Relaxed structures from a DFT study of interstitial H in amorphous InGaZnO4 of low density (5.24 g/cm³)

They can include metastable forms and reference structures, such as a clean host or a free molecule. Learned potentials proposed many of the starting structures, and made any amorphous part.

A periodic cell (Ga24HIn24O96Zn24, charge +1), relaxed in r2SCAN:
169
Lattice="13.1922 0 0 0 13.1922 0 0 0 13.1922" pbc="T T T"
O 3.65 1.838 0.038
O 11.491 2.686 0.346
O 9.902 6.731 0.343
Ga 8.208 0.732 0.43
O 6.114 8.248 0.395
O 12.261 11.709 0.501
O 2.687 12.629 0.523
In 11.553 0.493 0.602
Zn 12.92 3.971 0.73
O 7.183 5.356 0.896
O 0.479 0.819 0.998
Ga 9.898 3.33 1.092
O 12.883 5.941 1.197
O 8.5 2.236 1.443
Zn 7.212 11.165 1.413
O 1.419 9.815 1.543
In 0.99 11.885 1.547
O 5.377 12.135 1.633
Zn 4.421 6.246 1.711
O 3.282 4.614 1.752
O 8.365 12.678 1.778
In 4.084 0.578 1.961
In 10.88 6.499 2.146
O 2.716 7.322 2.059
Zn 1.029 2.103 2.318
Zn 5.919 8.595 2.302
In 1.493 5.701 2.427
O 10.354 4.466 2.463
O 10.965 0.445 2.643
Ga 7.451 5.869 2.606
O 0.449 3.877 2.72
O 4.275 9.587 2.666
Ga 2.563 9.006 2.797
O 5.462 1.97 2.902
O 7.204 9.909 2.898
O 2.769 1.852 2.979
Zn 7.335 2.405 2.962
O 5.79 6.696 2.987
Zn 4.066 3.35 3.058
O 8.914 6.917 3.116
O 0.163 11.982 3.443
O 3.148 12.362 3.439
Ga 9.25 13.158 3.351
O 7.299 4.278 3.551
O 11.915 7.53 3.657
In 4.924 11.267 3.676
Ga 12.292 0.205 3.914
Zn 8.327 8.685 3.934
O 0.381 1.516 4.217
O 8.671 1.488 4.264
Zn 10.024 4.581 4.325
O 6.203 12.782 4.341
O 1.278 6.113 4.489
O 1.763 9.234 4.457
O 4.099 4.384 4.65
Zn 11.449 9.052 4.63
O 9.225 11.752 4.559
In 2.294 0.527 4.752
In 0.203 3.534 4.815
Zn 5.067 6.025 4.75
Zn 5.503 1.259 4.904
Zn 0.774 10.844 4.924
Ga 12.724 6.509 4.967
O 11.855 4.916 5.05
O 4.248 7.656 5.346
O 9.708 9.109 5.327
Ga 7.25 4.13 5.372
O 7.219 8.049 5.408
O 11.403 0.16 5.467
In 7.358 11.518 5.532
O 5.546 10.438 5.554
O 3.78 1.582 5.72
In 2.256 7.61 5.679
O 8.944 4.764 5.801
O 12.255 10.286 5.808
O 6.734 2.489 5.94
Zn 10.69 11.567 5.858
Ga 5.62 8.677 5.994
Ga 8.273 1.467 6.096
Ga 3.536 3.384 6.089
O 1.435 12.293 6.068
O 1.695 3.602 6.204
O 6.349 5.522 6.177
Zn 8.11 6.53 6.186
O 0.051 7.456 6.506
O 12.312 2.905 6.882
H 11.647 3.611 6.904
O 7.718 13.111 6.853
Ga 9.317 9.03 7.115
In 11.352 1.064 7.296
O 9.513 2.216 7.338
O 8.002 10.366 7.413
Zn 12.457 9.159 7.511
O 4.329 3.892 7.622
O 9.024 7.304 7.677
O 2.538 7.144 7.764
O 10.443 12.394 7.761
Zn 0.773 3.482 7.883
O 5.567 8.568 7.876
Ga 1.188 12.214 7.851
Zn 5.981 4.833 7.95
Ga 0.81 6.711 8.136
O 10.668 9.619 8.256
Zn 8.5 12.253 8.328
O 13.097 0.329 8.458
O 0.308 10.683 8.543
Ga 6.822 9.639 8.698
Ga 9.139 3.4 8.759
O 7.718 4.579 8.788
O 0.179 5.164 8.823
O 2.709 12.525 8.797
In 4.147 7.677 9.145
O 13.05 7.912 9.163
In 11.614 11.504 9.204
O 1.836 2.788 9.287
O 10.294 4.772 9.48
O 4.979 5.73 9.462
In 8.756 6.389 9.527
O 6.062 11.057 9.543
In 3.785 3.818 9.6
O 3.041 9.449 9.621
Zn 2.703 1.03 9.696
In 4.033 11.286 9.757
O 4.403 1.847 9.925
Zn 11.856 6.186 9.879
O 7.944 8.756 9.852
Zn 9.868 9.276 10.13
O 9.528 2.252 10.211
In 1.025 9.292 10.194
O 8.565 12.441 10.203
Ga 13 0.959 10.263
O 12.45 2.678 10.415
O 10.42 7.334 10.598
O 11.488 13.135 10.603
Ga 9.707 0.523 10.831
In 0.822 4.02 10.833
O 11.503 10.219 10.787
O 2.672 4.864 11.041
O 5.325 7.987 10.973
O 1.362 0.664 11.191
Zn 6.851 12.114 11.165
In 10.841 3.646 11.277
In 5.734 5.722 11.443
O 7.726 6.352 11.413
O 4.612 12.519 11.363
O 12.432 5.267 11.599
In 5.205 1.581 11.762
O 5.162 3.755 11.815
O 1.413 7.825 11.921
In 7.227 8.928 11.911
O 0.865 10.492 11.915
O 9.213 9.363 12.202
O 6.93 0.651 12.336
Ga 10.408 8.031 12.369
Ga 12.237 10.39 12.446
O 9.79 0.561 12.673
O 9.409 4.115 12.665
Zn 13.118 6.864 12.667
Ga 4.531 8.059 12.653
O 6.614 10.845 12.67
O 3.547 9.577 12.789
Ga 1.888 1.13 12.898
O 1.291 3.187 12.892
In 3.328 4.083 12.909
Ga 8.502 5.67 12.945
O 4.279 6.25 12.941
O 12.018 8.595 13.031
Ga 1.742 9.253 13.019
In 4.482 11.409 13.12

A periodic cell (Ga24HIn24O96Zn24, charge +1), relaxed in HSE06:
169
Lattice="13.1922 0 0 0 13.1922 0 0 0 13.1922" pbc="T T T"
O 3.649 1.822 0.044
O 9.928 6.686 0.323
Ga 8.218 0.739 0.423
O 11.501 2.669 0.395
O 6.086 8.27 0.37
O 12.263 11.711 0.482
O 2.674 12.623 0.538
In 11.551 0.489 0.622
Zn 12.928 3.961 0.747
O 7.202 5.363 0.885
O 0.477 0.815 0.997
Ga 9.909 3.329 1.099
O 12.898 5.933 1.205
O 8.506 2.24 1.435
Zn 7.209 11.175 1.409
O 1.424 9.823 1.528
In 0.967 11.881 1.529
O 5.357 12.127 1.625
O 3.279 4.616 1.745
Zn 4.409 6.254 1.691
O 8.367 12.688 1.772
In 4.086 0.567 1.979
In 10.865 6.49 2.142
O 2.703 7.322 2.062
Zn 1.04 2.091 2.323
Zn 5.907 8.598 2.285
In 1.497 5.699 2.431
O 10.356 4.469 2.468
Ga 7.451 5.872 2.593
O 10.972 0.411 2.654
O 0.475 3.872 2.737
O 4.268 9.583 2.691
Ga 2.557 9.006 2.789
O 5.461 1.963 2.904
O 7.202 9.899 2.875
O 2.775 1.838 2.982
Zn 7.335 2.412 2.951
O 5.786 6.69 2.966
Zn 4.062 3.345 3.059
O 8.908 6.93 3.078
O 0.187 11.986 3.434
Ga 9.249 13.144 3.352
O 7.303 4.285 3.544
O 3.186 12.376 3.471
O 11.889 7.496 3.668
In 4.934 11.259 3.678
Ga 12.305 0.193 3.919
Zn 8.314 8.678 3.931
O 0.392 1.505 4.226
O 8.679 1.477 4.259
Zn 10.062 4.569 4.341
O 6.196 12.772 4.351
O 1.288 6.137 4.48
O 1.77 9.23 4.454
O 4.099 4.384 4.65
Zn 11.421 9.028 4.633
O 9.214 11.751 4.572
Zn 5.079 6.027 4.747
In 2.304 0.517 4.763
In 0.224 3.514 4.815
Zn 5.5 1.259 4.907
Zn 0.775 10.841 4.926
Ga 12.736 6.494 4.964
O 11.888 4.892 5.059
O 9.691 9.088 5.346
Ga 7.264 4.134 5.36
O 4.252 7.646 5.372
O 7.2 8.022 5.39
O 11.42 0.147 5.47
O 5.568 10.433 5.544
In 7.353 11.537 5.547
O 3.771 1.59 5.718
In 2.263 7.616 5.671
O 8.948 4.777 5.787
O 12.25 10.27 5.79
O 6.755 2.492 5.922
Zn 10.691 11.562 5.859
Ga 5.625 8.677 5.994
Ga 8.284 1.467 6.087
Ga 3.53 3.391 6.085
O 1.438 12.291 6.074
O 1.692 3.623 6.208
O 6.352 5.501 6.18
Zn 8.098 6.528 6.207
O 0.047 7.447 6.499
O 12.315 2.887 6.891
H 11.654 3.591 6.897
O 7.724 13.121 6.854
Ga 9.308 9.029 7.133
In 11.364 1.048 7.29
O 9.53 2.202 7.334
O 8.003 10.372 7.417
Zn 12.456 9.171 7.511
O 4.324 3.874 7.625
O 8.962 7.322 7.719
O 2.535 7.173 7.759
O 10.459 12.389 7.766
Zn 0.763 3.497 7.888
O 5.573 8.586 7.877
Ga 1.184 12.228 7.857
Zn 5.982 4.807 7.952
Ga 0.812 6.726 8.125
O 10.666 9.612 8.258
Zn 8.51 12.266 8.327
O 13.109 0.352 8.451
O 0.3 10.704 8.56
Ga 6.813 9.669 8.702
Ga 9.146 3.378 8.755
O 7.733 4.554 8.773
O 0.191 5.186 8.822
O 2.71 12.538 8.793
In 4.164 7.681 9.124
O 13.072 7.935 9.157
In 11.609 11.495 9.213
O 1.825 2.797 9.292
O 10.298 4.76 9.47
O 4.964 5.721 9.461
In 8.765 6.345 9.53
O 6.045 11.102 9.505
In 3.757 3.825 9.582
O 3.063 9.46 9.613
Zn 2.715 1.038 9.711
In 4.033 11.305 9.74
Zn 11.867 6.19 9.88
O 7.917 8.826 9.89
O 4.397 1.886 9.969
Zn 9.837 9.271 10.142
O 9.541 2.254 10.214
In 1.069 9.281 10.181
O 8.552 12.478 10.2
Ga 13.005 0.965 10.257
O 12.46 2.679 10.452
O 10.406 7.327 10.59
O 11.491 13.147 10.57
Ga 9.718 0.526 10.835
O 11.4 10.274 10.816
In 0.829 4.011 10.855
O 5.315 7.98 10.955
O 2.679 4.83 11.055
O 1.361 0.675 11.194
Zn 6.831 12.144 11.15
In 10.845 3.657 11.259
In 5.715 5.723 11.439
O 7.719 6.29 11.383
O 4.596 12.519 11.354
O 12.445 5.268 11.588
In 5.217 1.622 11.788
O 5.182 3.769 11.888
O 1.419 7.835 11.921
In 7.209 8.962 11.924
O 0.831 10.472 11.882
O 6.924 0.673 12.345
O 9.184 9.32 12.26
Ga 10.395 8.011 12.369
Ga 12.212 10.383 12.435
Ga 4.514 8.071 12.623
O 9.804 0.557 12.675
O 9.439 4.102 12.663
Zn 13.126 6.866 12.677
O 6.601 10.867 12.656
O 3.541 9.596 12.777
Ga 1.892 1.116 12.903
O 1.3 3.187 12.905
In 3.331 4.067 12.92
Ga 8.508 5.647 12.923
O 4.271 6.268 12.924
O 12.008 8.59 13.006
Ga 1.738 9.271 13.004
In 4.475 11.425 13.106

A periodic cell (Ga24HIn24O96Zn24, charge +1), relaxed in r2SCAN:
169
Lattice="13.1922 0 0 0 13.1922 0 0 0 13.1922" pbc="T T T"
O 3.646 1.867 0.028
O 11.474 2.682 0.348
O 9.882 6.749 0.346
Ga 8.217 0.713 0.439
O 6.129 8.227 0.36
O 12.284 11.711 0.477
O 2.699 12.647 0.523
In 11.56 0.486 0.577
Zn 12.894 3.957 0.787
O 7.185 5.269 0.859
O 0.48 0.822 1.011
Ga 9.871 3.325 1.077
O 12.862 5.927 1.212
O 8.446 2.254 1.404
Zn 7.202 11.166 1.424
O 1.43 9.817 1.524
In 0.999 11.882 1.549
O 5.366 12.111 1.631
Zn 4.367 6.271 1.712
O 3.274 4.616 1.77
O 8.351 12.674 1.794
In 4.08 0.547 1.988
O 2.67 7.316 2.002
In 10.858 6.48 2.166
Zn 5.925 8.584 2.277
Zn 1.008 2.119 2.351
O 10.288 4.458 2.456
In 1.465 5.673 2.46
O 10.952 0.425 2.61
Ga 7.432 5.834 2.575
O 4.268 9.555 2.646
O 0.411 3.867 2.789
Ga 2.546 8.986 2.785
O 5.457 1.952 2.877
O 5.78 6.69 2.943
O 7.192 9.898 2.888
O 2.768 1.841 2.951
Zn 7.336 2.367 2.978
Zn 4.071 3.329 3.053
O 8.87 6.912 3.074
O 0.14 11.936 3.428
O 3.112 12.335 3.428
Ga 9.263 13.134 3.366
O 7.228 4.257 3.519
O 11.915 7.571 3.619
In 4.887 11.232 3.682
Ga 12.278 0.169 3.883
Zn 8.322 8.677 3.923
O 0.38 1.463 4.192
O 8.65 1.463 4.258
Zn 10.047 4.563 4.354
O 6.123 12.78 4.357
O 1.306 6.236 4.455
O 1.794 9.267 4.457
O 4.098 4.417 4.595
Zn 11.443 9.074 4.607
O 9.189 11.719 4.561
In 2.27 0.511 4.744
Zn 5.07 6.047 4.729
Zn 5.456 1.273 4.918
In 0.06 3.437 4.946
O 11.85 4.984 4.933
Ga 12.746 6.541 4.927
Zn 0.767 10.845 4.933
Ga 7.213 4.134 5.339
O 9.705 9.079 5.314
O 11.328 0.135 5.395
O 4.255 7.662 5.359
O 7.216 8.043 5.395
In 7.324 11.535 5.531
O 5.529 10.432 5.558
O 3.715 1.634 5.688
In 2.263 7.649 5.694
O 8.9 4.76 5.773
O 12.246 10.287 5.806
O 6.708 2.489 5.912
Zn 10.672 11.559 5.863
Ga 3.453 3.451 6.016
Ga 5.633 8.674 5.999
Ga 8.249 1.474 6.097
O 1.451 12.28 6.081
O 1.666 3.813 6.211
O 6.338 5.534 6.164
Zn 8.112 6.527 6.178
O 0.059 7.456 6.504
O 12.405 2.778 6.789
O 7.683 13.116 6.853
Ga 9.32 9.037 7.103
In 11.378 1.115 7.208
O 9.469 2.191 7.336
O 8.005 10.377 7.406
O 4.392 3.859 7.513
Zn 12.459 9.159 7.504
O 8.995 7.321 7.681
O 10.473 12.439 7.747
O 2.542 7.138 7.776
Zn 0.623 3.435 7.859
Zn 6.035 4.787 7.928
O 5.586 8.581 7.883
Ga 1.229 12.212 7.87
Ga 0.802 6.69 8.118
O 10.671 9.642 8.236
Zn 8.547 12.285 8.298
O 13.093 0.231 8.516
O 0.353 10.657 8.526
Ga 9.196 3.409 8.723
Ga 6.84 9.66 8.702
O 7.748 4.576 8.789
O 2.761 12.585 8.795
O 0.244 5.161 8.898
In 4.141 7.701 9.112
O 1.805 2.793 9.231
O 13.045 7.897 9.151
In 11.669 11.556 9.18
In 3.645 3.88 9.378
O 4.956 5.688 9.428
O 10.313 4.788 9.491
In 8.782 6.385 9.523
O 3.04 9.466 9.607
O 6.064 11.059 9.572
Zn 2.736 1.077 9.729
In 4.034 11.292 9.751
Zn 11.88 6.192 9.893
O 7.957 8.787 9.867
O 4.371 2.054 10.082
Zn 9.903 9.293 10.111
O 9.566 2.262 10.199
In 1.016 9.281 10.177
O 8.599 12.449 10.181
Ga 13.012 0.952 10.273
O 12.485 2.675 10.443
O 10.426 7.345 10.602
O 11.544 10.235 10.745
O 11.512 13.131 10.666
Ga 9.734 0.536 10.824
In 0.851 4.024 10.847
O 5.298 7.966 10.944
O 2.802 4.732 11.079
O 1.391 0.693 11.198
Zn 6.926 12.08 11.157
In 10.865 3.648 11.274
In 5.695 5.782 11.375
O 7.707 6.357 11.396
O 4.574 12.546 11.361
O 12.462 5.269 11.608
In 5.19 1.469 11.81
O 1.423 7.804 11.912
In 7.258 8.935 11.911
O 0.888 10.481 11.899
O 9.24 9.392 12.2
O 6.946 0.608 12.333
O 5.528 3.779 12.292
Ga 10.417 8.042 12.372
Ga 12.255 10.4 12.417
O 9.415 4.126 12.643
Ga 4.531 8.057 12.642
O 9.783 0.554 12.671
Zn 13.124 6.859 12.692
O 6.607 10.841 12.663
O 3.553 9.575 12.768
Ga 1.874 1.139 12.916
O 1.273 3.201 12.918
Ga 8.507 5.679 12.92
O 4.282 6.239 12.922
In 3.307 4.042 12.973
O 12.037 8.604 13.006
Ga 1.745 9.236 13.007
H 6.12 3.953 13.061
In 4.478 11.403 13.111

A periodic cell (Ga24HIn24O96Zn24, charge +1), relaxed in HSE06:
169
Lattice="13.1922 0 0 0 13.1922 0 0 0 13.1922" pbc="T T T"
O 3.645 1.862 0.025
O 9.902 6.71 0.323
O 6.106 8.253 0.334
Ga 8.223 0.725 0.432
O 11.482 2.665 0.395
O 12.28 11.714 0.455
O 2.689 12.648 0.544
In 11.553 0.484 0.597
Zn 12.901 3.947 0.804
O 7.193 5.268 0.839
O 0.474 0.819 1.009
Ga 9.883 3.326 1.086
O 12.874 5.921 1.218
O 8.455 2.259 1.4
Zn 7.201 11.181 1.43
O 1.434 9.828 1.507
In 0.973 11.88 1.523
O 5.349 12.106 1.63
Zn 4.348 6.278 1.69
O 3.268 4.616 1.758
O 8.354 12.688 1.789
In 4.08 0.534 2.014
O 2.655 7.315 2.012
In 10.841 6.474 2.155
Zn 5.911 8.587 2.26
Zn 1.015 2.104 2.362
O 10.296 4.463 2.463
In 1.466 5.669 2.465
O 10.962 0.391 2.622
Ga 7.424 5.833 2.555
O 4.26 9.557 2.666
O 0.432 3.861 2.804
Ga 2.54 8.989 2.775
O 5.455 1.943 2.882
O 5.773 6.685 2.919
O 7.189 9.888 2.868
O 2.773 1.83 2.954
Zn 7.337 2.371 2.97
O 8.858 6.921 3.027
Zn 4.065 3.325 3.057
O 0.166 11.939 3.414
Ga 9.264 13.123 3.368
O 7.229 4.264 3.509
O 3.158 12.35 3.472
O 11.882 7.529 3.635
In 4.901 11.223 3.69
Ga 12.295 0.155 3.887
Zn 8.305 8.661 3.918
O 0.393 1.449 4.202
O 8.661 1.453 4.254
Zn 10.088 4.556 4.371
O 1.309 6.248 4.448
O 6.129 12.768 4.364
O 1.798 9.26 4.451
O 4.107 4.412 4.603
Zn 11.411 9.046 4.61
O 9.184 11.719 4.573
Zn 5.08 6.051 4.726
In 2.281 0.503 4.76
Zn 5.46 1.267 4.921
Ga 12.753 6.521 4.931
Zn 0.768 10.84 4.93
In 0.087 3.416 4.955
O 11.884 4.953 4.964
Ga 7.224 4.139 5.324
O 9.683 9.05 5.332
O 11.353 0.118 5.399
O 4.256 7.654 5.386
O 7.191 8.012 5.375
In 7.324 11.552 5.547
O 5.552 10.428 5.553
O 3.714 1.634 5.688
In 2.267 7.65 5.682
O 8.902 4.776 5.754
O 12.241 10.268 5.784
O 6.732 2.492 5.893
Zn 10.678 11.553 5.867
Ga 3.465 3.449 6.024
Ga 5.635 8.675 6.002
Ga 8.263 1.476 6.088
O 1.451 12.275 6.087
O 1.68 3.815 6.209
O 6.337 5.51 6.169
Zn 8.096 6.525 6.2
O 0.057 7.448 6.5
O 12.436 2.744 6.787
O 7.693 13.128 6.853
Ga 9.305 9.034 7.118
In 11.394 1.101 7.199
O 9.492 2.183 7.327
O 8.003 10.384 7.411
O 4.385 3.834 7.536
Zn 12.455 9.166 7.504
O 8.924 7.34 7.726
O 2.538 7.174 7.771
O 10.491 12.437 7.754
Zn 0.634 3.454 7.859
Zn 6.032 4.763 7.931
O 5.59 8.604 7.886
Ga 1.224 12.215 7.874
Ga 0.807 6.703 8.111
O 10.666 9.632 8.23
Zn 8.559 12.3 8.298
O 13.099 0.235 8.522
O 0.345 10.666 8.54
Ga 9.203 3.386 8.719
Ga 6.829 9.694 8.709
O 7.762 4.549 8.773
O 2.757 12.589 8.793
O 0.258 5.177 8.892
In 4.154 7.707 9.091
O 1.805 2.804 9.244
O 13.064 7.911 9.153
In 11.672 11.559 9.189
In 3.647 3.871 9.396
O 4.943 5.687 9.429
O 10.322 4.776 9.48
In 8.793 6.335 9.524
O 6.044 11.11 9.538
O 3.06 9.479 9.606
Zn 2.735 1.082 9.734
In 4.031 11.312 9.743
Zn 11.892 6.202 9.894
O 7.93 8.874 9.912
O 4.374 2.054 10.095
Zn 9.876 9.291 10.112
O 9.579 2.265 10.2
In 1.054 9.271 10.164
O 8.587 12.487 10.179
Ga 13.015 0.957 10.276
O 12.494 2.677 10.476
O 10.407 7.341 10.591
O 11.512 13.144 10.647
Ga 9.742 0.541 10.83
O 11.456 10.282 10.762
In 0.854 4.022 10.856
O 5.286 7.965 10.922
O 2.799 4.71 11.092
Zn 6.91 12.11 11.144
O 1.389 0.701 11.204
In 10.871 3.658 11.258
In 5.682 5.798 11.368
O 7.705 6.301 11.366
O 4.559 12.548 11.366
O 12.472 5.272 11.594
In 5.183 1.475 11.819
O 1.43 7.816 11.912
In 7.252 8.981 11.933
O 0.855 10.467 11.867
O 6.938 0.637 12.339
O 5.509 3.8 12.294
O 9.223 9.362 12.263
Ga 10.406 8.025 12.368
Ga 12.229 10.393 12.402
O 9.447 4.115 12.644
Ga 4.517 8.075 12.609
O 9.792 0.553 12.675
Zn 13.133 6.86 12.699
O 6.597 10.872 12.654
O 3.548 9.595 12.758
Ga 1.873 1.137 12.923
O 1.278 3.197 12.925
Ga 8.513 5.656 12.897
O 4.277 6.262 12.903
In 3.304 4.027 12.976
O 12.028 8.598 12.978
Ga 1.74 9.256 12.99
H 6.103 3.981 13.055
In 4.471 11.416 13.11

A periodic cell (Ga24HIn24O96Zn24, charge +1), relaxed in r2SCAN:
169
Lattice="13.1922 0 0 0 13.1922 0 0 0 13.1922" pbc="T T T"
O 3.663 1.829 0.055
O 9.882 6.78 0.384
O 6.147 8.196 0.405
Ga 8.189 0.713 0.49
O 11.529 2.576 0.462
O 12.329 11.675 0.526
O 2.722 12.613 0.521
In 11.595 0.439 0.673
Zn 12.92 3.891 0.771
O 7.294 5.269 0.932
Ga 9.935 3.305 1.034
O 0.533 0.796 1.062
O 12.927 5.885 1.142
O 8.49 2.269 1.41
O 1.466 9.792 1.54
Zn 7.206 11.15 1.467
In 1.06 11.87 1.607
O 3.28 4.597 1.74
Zn 4.428 6.227 1.701
O 5.362 12.109 1.684
O 8.279 12.706 1.883
In 4.104 0.586 1.962
In 10.985 6.461 2.118
O 2.741 7.289 2.069
Zn 5.948 8.571 2.311
Zn 1.02 2.119 2.385
O 10.326 4.483 2.385
In 1.498 5.657 2.45
Ga 7.525 5.839 2.618
O 10.937 0.365 2.686
O 4.31 9.555 2.711
O 0.411 3.873 2.804
Ga 2.586 8.971 2.802
O 5.503 1.996 2.92
O 7.291 9.824 2.867
O 2.79 1.847 2.982
Zn 7.392 2.391 2.989
Zn 4.063 3.343 3.038
O 5.842 6.634 2.961
O 9.003 6.785 3.285
O 3.066 12.356 3.417
Ga 9.241 13.125 3.429
O 0.124 11.914 3.453
O 7.605 4.268 3.65
O 11.987 7.606 3.57
In 4.839 11.277 3.72
Ga 12.285 0.152 3.936
Zn 8.395 8.666 3.952
O 0.363 1.475 4.217
O 8.637 1.451 4.333
Zn 9.865 4.798 4.266
O 6.098 12.797 4.417
O 1.294 6.209 4.458
O 1.809 9.276 4.463
O 4.192 4.36 4.632
Zn 11.508 9.101 4.576
Zn 5.022 6.061 4.696
O 9.164 11.735 4.653
In 2.276 0.55 4.764
Zn 5.451 1.315 4.926
In 13.156 3.465 4.93
O 11.739 5.037 4.898
Ga 12.732 6.545 4.914
Zn 0.792 10.853 4.95
O 4.242 7.673 5.334
O 9.773 9.09 5.305
Ga 7.186 4.129 5.414
O 7.212 8.123 5.408
O 11.361 0.134 5.468
O 5.486 10.462 5.598
In 7.289 11.558 5.6
O 3.724 1.639 5.741
In 2.247 7.648 5.688
O 12.26 10.304 5.825
Zn 10.677 11.57 5.914
O 6.707 2.498 5.991
O 8.95 4.708 6.009
Ga 5.597 8.698 5.997
Ga 3.441 3.454 6.059
O 1.633 3.763 6.148
O 6.334 5.579 6.11
O 1.454 12.303 6.088
Ga 8.241 1.459 6.166
Zn 7.998 6.623 6.288
O 0.053 7.459 6.491
O 12.328 2.861 6.814
O 7.681 13.121 6.95
Ga 9.371 9.076 7.086
In 11.398 1.142 7.258
O 9.428 2.262 7.443
O 8.016 10.368 7.424
Zn 12.476 9.154 7.499
O 4.292 3.97 7.575
O 9.109 7.347 7.638
Zn 0.661 3.432 7.831
Ga 9.282 4.114 7.793
O 2.548 7.181 7.766
O 10.461 12.492 7.822
Zn 5.911 4.946 7.927
O 5.6 8.524 7.88
Ga 1.23 12.198 7.872
Ga 0.827 6.683 8.103
O 10.69 9.683 8.253
Zn 8.543 12.234 8.37
O 13.087 0.222 8.54
O 0.367 10.641 8.523
O 7.74 4.87 8.565
Ga 6.839 9.62 8.7
O 0.212 5.159 8.829
O 2.748 12.535 8.812
O 13.057 7.897 9.135
O 1.795 2.781 9.238
O 10.308 4.871 9.199
In 4.148 7.692 9.168
In 11.703 11.54 9.187
H 9.3 1.993 9.348
In 3.715 3.826 9.536
O 4.941 5.731 9.489
In 8.705 6.547 9.542
O 3.059 9.453 9.643
O 6.076 11.015 9.572
Zn 2.69 1.049 9.7
Zn 11.881 6.274 9.811
O 7.967 8.721 9.848
In 4.05 11.287 9.782
O 4.381 1.889 9.949
Zn 9.904 9.338 10.142
In 1.029 9.273 10.186
Ga 12.999 0.941 10.309
O 9.515 2.003 10.301
O 8.611 12.277 10.265
O 12.403 2.655 10.379
O 10.414 7.348 10.601
In 0.783 4.011 10.805
O 11.58 10.213 10.762
O 11.57 13.043 10.752
Ga 9.776 0.278 10.99
In 10.741 3.715 10.963
O 2.653 4.824 11.037
O 5.366 7.984 10.98
O 1.379 0.69 11.214
Zn 6.848 12.091 11.202
O 7.735 6.314 11.44
O 4.658 12.515 11.375
O 12.371 5.273 11.5
In 5.74 5.694 11.454
In 5.223 1.592 11.769
O 5.202 3.745 11.895
O 1.427 7.806 11.903
In 7.246 8.927 11.938
O 0.916 10.476 11.906
O 9.237 9.388 12.17
O 6.939 0.632 12.359
Ga 10.421 8.042 12.377
Ga 12.292 10.392 12.439
O 9.52 4.107 12.563
Zn 13.126 6.821 12.613
Ga 4.562 8.045 12.658
O 6.616 10.825 12.717
O 9.787 0.411 12.798
O 3.579 9.558 12.802
Ga 1.891 1.132 12.93
O 1.281 3.171 12.883
In 3.318 4.059 12.897
Ga 8.568 5.63 12.941
O 4.284 6.24 12.933
O 12.049 8.582 13.005
Ga 1.768 9.229 13.013
In 4.488 11.405 13.14
